Relaxed structures: Pm-3n Nb3Ge(111) on Pmn21 Cu2CdSiS4(010)

2 cells of Nb3Ge(111) on 2 of Cu2CdSiS4(010), with [10-1] along [100]; the film is strained by +4.4% and −1.0% in the plane and −1.2% along its normal. The learned potential PET-MAD placed the film on the substrate, for up to three pairs of terminations. DFT then relaxed up to 6 Å on each side of the interface, with the rest of the substrate held and the rest of the film rigid, and the same atoms of each slab alone.

The interface (16 Cd, 32 Cu, 16 Ge, 48 Nb, 64 S and 16 Si atoms), relaxed in r2SCAN+rVV10:
192
Lattice="0 7.5793 0 -12.447 0 0 0 0 50.4" pbc="T T F"
S -11.631 1.709 7.291
S -5.407 1.709 7.291
S -11.627 5.879 7.29
S -5.404 5.879 7.29
Cu -9.551 1.845 8.031
Cu -3.327 1.845 8.031
Cu -9.55 5.731 8.037
Cu -3.327 5.731 8.037
S -8.306 7.578 8.04
S -2.083 7.578 8.04
Si -12.382 0.003 8.311
Si -6.158 0.003 8.311
Cd -12.331 3.796 8.544
Cd -6.108 3.796 8.544
S -8.683 3.788 8.7
S -2.46 3.788 8.7
S -11.865 0.005 10.418
Cd -9.312 0.001 10.449
S -5.641 0.005 10.418
Cd -3.089 0.001 10.449
Si -9.292 3.791 10.757
Si -3.068 3.791 10.757
S -11.422 3.792 10.926
S -5.199 3.792 10.926
Cu -12.436 1.859 11.607
Cu -6.212 1.859 11.607
Cu -12.437 5.728 11.605
Cu -6.214 5.728 11.605
S -8.486 2.068 11.737
S -2.263 2.068 11.737
S -8.487 5.515 11.735
S -2.263 5.515 11.735
S -11.607 1.698 13.758
S -5.383 1.698 13.758
S -11.607 5.881 13.758
S -5.383 5.881 13.758
Cu -9.338 1.911 13.867
Cu -3.114 1.911 13.867
Cu -9.338 5.668 13.867
Cu -3.114 5.668 13.867
S -8.313 0 14.598
S -2.09 0 14.598
Si -12.405 0 14.783
Si -6.181 0 14.783
Cd -12.428 3.79 14.971
S -8.74 3.79 15.042
Cd -6.205 3.79 14.971
S -2.517 3.79 15.042
S -11.852 0 16.852
Cd -9.317 0 16.922
S -5.629 0 16.852
Cd -3.093 0 16.922
Si -9.293 3.79 17.111
Si -3.07 3.79 17.111
S -11.425 3.79 17.296
S -5.202 3.79 17.296
Cu -6.226 1.879 18.027
Cu -0.003 1.879 18.027
Cu -6.226 5.7 18.027
Cu -0.003 5.7 18.027
S -8.495 2.091 18.136
S -2.271 2.091 18.136
S -8.495 5.488 18.136
S -2.271 5.488 18.136
S -11.607 1.698 20.172
S -5.383 1.698 20.172
S -11.607 5.881 20.172
S -5.383 5.881 20.172
Cu -9.338 1.911 20.282
Cu -3.114 1.911 20.282
Cu -9.338 5.668 20.282
Cu -3.114 5.668 20.282
S -8.313 0 21.013
S -2.09 0 21.013
Si -12.405 0 21.198
Si -6.181 0 21.198
Cd -12.428 3.79 21.386
Cd -6.205 3.79 21.386
S -8.74 3.79 21.457
S -2.517 3.79 21.457
S -11.852 0 23.267
Cd -9.317 0 23.337
S -5.629 0 23.267
Cd -3.093 0 23.337
Si -9.293 3.79 23.525
Si -3.07 3.79 23.525
S -11.425 3.79 23.711
S -5.202 3.79 23.711
Cu -6.226 1.879 24.442
Cu -0.003 1.879 24.442
Cu -6.226 5.7 24.442
Cu -0.003 5.7 24.442
S -8.495 2.091 24.551
S -2.271 2.091 24.551
S -8.495 5.488 24.551
S -2.271 5.488 24.551
S -11.653 1.71 26.638
S -5.397 1.688 26.596
Cu -9.381 1.854 26.65
S -11.632 5.917 26.608
S -5.407 5.916 26.582
Cu -3.12 1.899 26.701
Cu -3.118 5.671 26.697
Cu -9.37 5.827 26.66
S -2.119 0.008 27.455
S -8.397 0.049 27.591
Si -6.273 0.016 27.609
S -8.835 3.837 27.608
Cd -6.34 3.806 27.611
Si -0.004 0.008 27.662
Cd -0.113 3.843 27.731
S -2.598 3.783 27.83
Si -9.235 3.409 29.679
Cd -3.031 6.637 29.688
S -5.642 7.451 29.673
S -11.79 7.474 29.776
S -5.283 3.681 30.003
Si -3.076 4.011 30.023
Cd -9.125 0.819 30.132
S -11.435 3.612 30.064
S -2.41 1.793 30.41
S -8.635 5.536 30.419
Cu -6.252 5.544 30.923
Cu -5.867 1.587 31.05
Cu -0.137 1.692 30.971
Cu -12.257 5.473 30.975
S -7.588 2.662 32.227
S -1.569 6.332 32.203
Nb -3.594 0.707 32.393
Nb -1.96 3.251 32.393
Nb -10.023 4.504 32.356
Nb -4.901 3.681 32.525
Nb -8.093 6.795 32.482
Nb -11.114 7.465 32.47
Ge -11.8 2.502 33.289
Ge -5.497 6.325 33.282
Nb -9.147 1.426 33.754
Nb -5.959 1.565 33.848
Nb -12.223 5.441 33.804
Nb -1.436 0.687 33.852
Nb -7.712 4.433 33.902
Nb -2.959 5.277 33.891
Ge -3.442 2.519 34.642
Ge -9.713 6.307 34.644
Nb -11.752 0.593 35.305
Nb -10.153 3.451 35.278
Nb -0.874 3.53 35.317
Nb -5.548 4.369 35.336
Nb -7.118 7.276 35.306
Nb -3.917 7.28 35.335
Ge -7.603 2.497 36.047
Ge -1.361 6.31 36.059
Nb -9.663 0.652 36.765
Nb -1.862 1.547 36.754
Nb -5.023 1.558 36.767
Nb -3.446 4.443 36.785
Nb -11.234 5.342 36.755
Nb -8.088 5.325 36.764
Ge -11.72 2.518 37.512
Ge -5.497 6.308 37.512
Nb -7.587 0.604 38.231
Nb -9.134 3.51 38.24
Nb -5.989 3.471 38.224
Nb -1.364 4.394 38.231
Nb -12.212 7.26 38.224
Nb -2.911 7.299 38.24
Ge -3.423 2.522 38.968
Ge -9.646 6.312 38.968
Nb -5.476 0.662 39.708
Nb -10.123 1.53 39.704
Nb -0.875 1.546 39.725
Nb -11.699 4.452 39.708
Nb -7.099 5.336 39.725
Nb -3.899 5.32 39.704
Ge -7.556 2.517 40.35
Ge -1.333 6.307 40.35
Nb -3.347 0.599 41.202
Nb -5.04 3.43 41.193
Nb -1.869 3.571 41.19
Nb -9.571 4.389 41.202
Nb -11.263 7.219 41.193
Nb -8.092 7.361 41.19
Ge -11.707 2.515 41.708
Ge -5.483 6.304 41.708
Nb -1.184 0.575 42.52
Nb -6.08 1.436 42.504
Nb -9.147 1.737 42.51
Nb -7.407 4.364 42.52
Nb -12.303 5.225 42.504
Nb -2.923 5.527 42.51
Ge -3.411 2.519 43.124
Ge -9.634 6.309 43.124

The strained slab of Pm-3n Nb3Ge(111) alone (16 Ge and 48 Nb atoms), relaxed in r2SCAN+rVV10:
64
Lattice="0 7.5793 0 -12.447 0 0 0 0 24" pbc="T T F"
Nb -2.029 3.119 6.722
Nb -4.808 3.592 6.725
Nb -8.253 6.908 6.722
Nb -11.032 7.382 6.725
Nb -3.829 0.835 6.761
Nb -10.052 4.624 6.761
Ge -11.809 2.495 7.381
Ge -5.586 6.285 7.381
Nb -1.579 0.675 8.028
Nb -9.157 1.405 8.049
Nb -6.067 1.731 8.018
Nb -7.802 4.465 8.028
Nb -2.933 5.195 8.049
Nb -12.291 5.521 8.018
Ge -3.526 2.528 8.915
Ge -9.749 6.318 8.915
Nb -10.205 3.512 9.416
Nb -0.934 3.527 9.445
Nb -7.157 7.317 9.445
Nb -3.981 7.302 9.416
Nb -11.818 0.598 9.452
Nb -5.595 4.388 9.452
Ge -7.658 2.537 10.253
Ge -1.434 6.327 10.253
Nb -9.724 0.688 10.938
Nb -5.083 1.562 10.949
Nb -1.905 1.559 10.933
Nb -3.5 4.478 10.938
Nb -8.128 5.348 10.933
Nb -11.307 5.352 10.949
Ge -11.777 2.533 11.679
Ge -5.554 6.323 11.679
Nb -7.644 0.619 12.398
Nb -9.191 3.525 12.406
Nb -6.046 3.486 12.391
Nb -1.421 4.409 12.398
Nb -12.269 7.275 12.391
Nb -2.968 7.314 12.406
Ge -3.48 2.537 13.135
Ge -9.703 6.327 13.135
Nb -5.532 0.677 13.875
Nb -10.18 1.545 13.871
Nb -0.932 1.561 13.892
Nb -11.756 4.467 13.875
Nb -3.956 5.335 13.871
Nb -7.155 5.351 13.892
Ge -7.613 2.532 14.517
Ge -1.39 6.322 14.517
Nb -3.404 0.614 15.369
Nb -5.096 3.444 15.36
Nb -1.926 3.586 15.356
Nb -9.627 4.404 15.369
Nb -11.32 7.234 15.36
Nb -8.149 7.376 15.356
Ge -11.764 2.529 15.875
Ge -5.54 6.319 15.875
Nb -1.241 0.59 16.687
Nb -6.137 1.451 16.671
Nb -9.203 1.752 16.677
Nb -7.464 4.379 16.687
Nb -12.36 5.24 16.671
Nb -2.98 5.542 16.677
Ge -3.468 2.534 17.291
Ge -9.691 6.324 17.291

The interface (16 Cd, 32 Cu, 16 Ge, 48 Nb, 64 S and 16 Si atoms), relaxed in r2SCAN+rVV10:
192
Lattice="0 7.5793 0 -12.447 0 0 0 0 50.4" pbc="T T F"
S -11.631 1.709 7.258
S -5.407 1.709 7.258
S -11.627 5.879 7.256
S -5.404 5.879 7.256
Cu -9.551 1.845 7.998
Cu -3.327 1.845 7.998
Cu -9.55 5.731 8.003
Cu -3.327 5.731 8.003
S -8.306 7.578 8.007
S -2.083 7.578 8.007
Si -12.382 0.003 8.277
Si -6.158 0.003 8.277
Cd -12.331 3.796 8.511
Cd -6.108 3.796 8.511
S -8.683 3.788 8.667
S -2.46 3.788 8.667
S -11.865 0.005 10.384
Cd -9.312 0.001 10.416
S -5.641 0.005 10.384
Cd -3.089 0.001 10.416
Si -9.292 3.791 10.723
Si -3.068 3.791 10.723
S -11.422 3.792 10.892
S -5.199 3.792 10.892
Cu -12.436 1.859 11.573
Cu -6.212 1.859 11.573
Cu -12.437 5.728 11.572
Cu -6.214 5.728 11.572
S -8.486 2.068 11.703
S -2.263 2.068 11.703
S -8.487 5.515 11.702
S -2.263 5.515 11.702
S -11.607 1.698 13.724
S -5.383 1.698 13.724
S -11.607 5.881 13.724
S -5.383 5.881 13.724
Cu -9.338 1.911 13.833
Cu -3.114 1.911 13.833
Cu -9.338 5.668 13.833
Cu -3.114 5.668 13.833
S -8.313 0 14.564
S -2.09 0 14.564
Si -12.405 0 14.749
Si -6.181 0 14.749
Cd -12.428 3.79 14.938
Cd -6.205 3.79 14.938
S -8.74 3.79 15.008
S -2.517 3.79 15.008
S -11.852 0 16.818
S -5.629 0 16.818
Cd -9.317 0 16.889
Cd -3.093 0 16.889
Si -9.293 3.79 17.077
Si -3.07 3.79 17.077
S -11.425 3.79 17.262
S -5.202 3.79 17.262
Cu -6.226 1.879 17.993
Cu -0.003 1.879 17.993
Cu -6.226 5.7 17.993
Cu -0.003 5.7 17.993
S -8.495 2.091 18.102
S -2.271 2.091 18.102
S -8.495 5.488 18.102
S -2.271 5.488 18.102
S -11.607 1.698 20.139
S -5.383 1.698 20.139
S -11.607 5.881 20.139
S -5.383 5.881 20.139
Cu -9.338 1.911 20.248
Cu -3.114 1.911 20.248
Cu -9.338 5.668 20.248
Cu -3.114 5.668 20.248
S -8.313 0 20.979
S -2.09 0 20.979
Si -12.405 0 21.164
Si -6.181 0 21.164
Cd -12.428 3.79 21.352
S -8.74 3.79 21.423
Cd -6.205 3.79 21.352
S -2.517 3.79 21.423
S -11.852 0 23.233
S -5.629 0 23.233
Cd -9.317 0 23.304
Cd -3.093 0 23.304
Si -9.293 3.79 23.492
Si -3.07 3.79 23.492
S -11.425 3.79 23.677
S -5.202 3.79 23.677
Cu -6.226 1.879 24.408
Cu -0.003 1.879 24.408
Cu -6.226 5.7 24.408
Cu -0.003 5.7 24.408
S -8.495 2.091 24.517
S -2.271 2.091 24.517
S -8.495 5.488 24.517
S -2.271 5.488 24.517
S -11.627 1.729 26.544
S -11.613 5.873 26.536
S -5.372 1.638 26.561
Cu -3.165 5.717 26.621
S -5.418 5.841 26.581
Cu -9.353 1.879 26.666
Cu -3.118 1.965 26.66
Cu -9.343 5.62 26.666
S -2.122 0.024 27.34
S -8.277 7.537 27.316
Si -12.428 7.578 27.55
Cd -6.294 3.709 27.676
S -2.414 3.87 27.713
Si -6.159 7.54 27.674
Cd -12.332 3.803 27.886
S -8.837 3.759 27.931
Cd -9.533 0.407 29.411
S -11.972 0.093 29.592
Cd -3.1 0 29.672
S -5.624 0.092 29.746
Si -3.06 3.848 29.736
S -5.13 3.782 29.903
Si -9.353 3.908 30.024
S -11.48 4.09 30.309
S -2.119 2.156 30.655
S -8.657 5.83 30.724
S -2.318 5.507 30.972
S -8.638 2.112 31.061
Cu -0.004 2.632 31.741
Cu -6.372 6.57 31.668
Cu -10.991 6.349 31.759
Cu -4.794 2.902 31.979
Ge -0.163 0.414 32.699
Ge -6.502 4.328 32.8
Nb -7.003 1.373 33.042
Nb -0.741 5.039 33.009
Nb -2.444 2.398 33.142
Nb -3.68 5.439 33.144
Nb -9.999 1.689 33.18
Nb -8.688 6.199 33.2
Ge -4.387 0.562 33.945
Ge -10.606 4.313 34.019
Nb -0.248 2.439 34.529
Nb -6.448 6.316 34.516
Nb -1.758 7.025 34.542
Nb -8.015 3.274 34.612
Nb -4.786 3.423 34.592
Nb -11.002 7.155 34.56
Ge -8.496 0.534 35.319
Ge -2.252 4.299 35.309
Nb -5.931 1.503 36.038
Nb -2.75 1.488 36.007
Nb -10.593 2.359 36.034
Nb -12.158 5.287 36.048
Nb -8.967 5.296 36.031
Nb -4.346 6.169 36.014
Ge -0.191 0.507 36.761
Ge -6.405 4.321 36.77
Nb -8.474 2.434 37.49
Nb -3.829 3.329 37.474
Nb -0.677 3.324 37.465
Nb -2.256 6.232 37.477
Nb -10.061 7.118 37.484
Nb -6.899 7.123 37.466
Ge -4.321 0.511 38.22
Ge -10.544 4.301 38.22
Nb -11.03 1.486 38.931
Nb -1.75 1.498 38.944
Nb -6.401 2.379 38.939
Nb -7.974 5.287 38.944
Nb -4.807 5.276 38.931
Nb -0.177 6.169 38.939
Ge -8.466 0.514 39.645
Ge -2.243 4.303 39.645
Nb -4.284 2.436 40.434
Nb -8.973 3.304 40.427
Nb -10.508 6.226 40.434
Nb -2.749 7.094 40.427
Nb -12.138 3.364 40.455
Nb -5.915 7.154 40.455
Ge -0.152 0.515 40.964
Ge -6.375 4.305 40.964
Nb -10.069 1.38 41.928
Nb -6.941 1.603 41.91
Nb -2.137 2.391 41.916
Nb -3.846 5.17 41.928
Nb -0.718 5.392 41.91
Nb -8.361 6.181 41.916
Ge -4.306 0.526 42.479
Ge -10.53 4.315 42.479
Nb -12.373 2.23 43.159
Nb -5.047 3.225 43.164
Nb -7.899 3.657 43.176
Nb -6.15 6.02 43.159
Nb -11.271 7.015 43.164
Nb -1.676 7.447 43.176

The strained slab of Pm-3n Nb3Ge(111) alone (16 Ge and 48 Nb atoms), relaxed in r2SCAN+rVV10:
64
Lattice="0 7.5793 0 -12.447 0 0 0 0 24" pbc="T T F"
Ge -0.235 0.587 6.772
Ge -6.464 4.376 6.774
Nb -7.004 1.185 7.343
Nb -0.786 4.971 7.342
Nb -9.978 1.587 7.355
Nb -2.489 2.491 7.378
Nb -3.752 5.378 7.355
Nb -8.713 6.278 7.38
Ge -4.38 0.51 8.09
Ge -10.605 4.298 8.088
Nb -0.313 2.477 8.68
Nb -7.97 3.218 8.654
Nb -4.828 3.422 8.673
Nb -6.535 6.268 8.681
Nb -1.745 7.009 8.652
Nb -11.051 7.21 8.673
Ge -8.533 0.52 9.524
Ge -2.309 4.31 9.525
Nb -5.96 1.516 10.135
Nb -2.752 1.482 10.102
Nb -10.599 2.375 10.119
Nb -12.182 5.303 10.135
Nb -8.976 5.274 10.103
Nb -4.374 6.165 10.118
Ge -0.212 0.517 10.907
Ge -6.435 4.306 10.908
Nb -8.508 2.447 11.598
Nb -3.87 3.323 11.606
Nb -0.694 3.334 11.593
Nb -2.284 6.237 11.597
Nb -10.094 7.114 11.607
Nb -6.916 7.123 11.593
Ge -4.34 0.514 12.335
Ge -10.564 4.304 12.335
Nb -11.05 1.489 13.046
Nb -4.827 5.279 13.046
Nb -1.77 1.5 13.059
Nb -6.42 2.382 13.055
Nb -7.994 5.29 13.059
Nb -0.197 6.171 13.055
Ge -8.486 0.516 13.76
Ge -2.262 4.306 13.76
Nb -4.304 2.439 14.549
Nb -8.993 3.307 14.542
Nb -10.527 6.229 14.549
Nb -2.769 7.096 14.542
Nb -12.158 3.367 14.57
Nb -5.934 7.157 14.57
Ge -0.172 0.518 15.08
Ge -6.395 4.308 15.08
Nb -10.089 1.383 16.043
Nb -6.961 1.605 16.025
Nb -2.157 2.394 16.031
Nb -3.866 5.173 16.043
Nb -0.737 5.395 16.025
Nb -8.38 6.184 16.031
Ge -4.326 0.528 16.594
Ge -10.549 4.318 16.594
Nb -12.393 2.233 17.274
Nb -5.067 3.228 17.279
Nb -7.919 3.66 17.291
Nb -6.17 6.022 17.274
Nb -11.29 7.017 17.279
Nb -1.696 7.449 17.291
